Relaxed crystal structures

PtCu6 (R-3), relaxed in r2SCAN:
{"group": "R-3", "cell": {"a": 6.804, "c": 6.32}, "sites": [["Pt", "3a", 0, 0, 0], ["Cu", "18f", 0.4311, 0.1425, -0.0043]]}
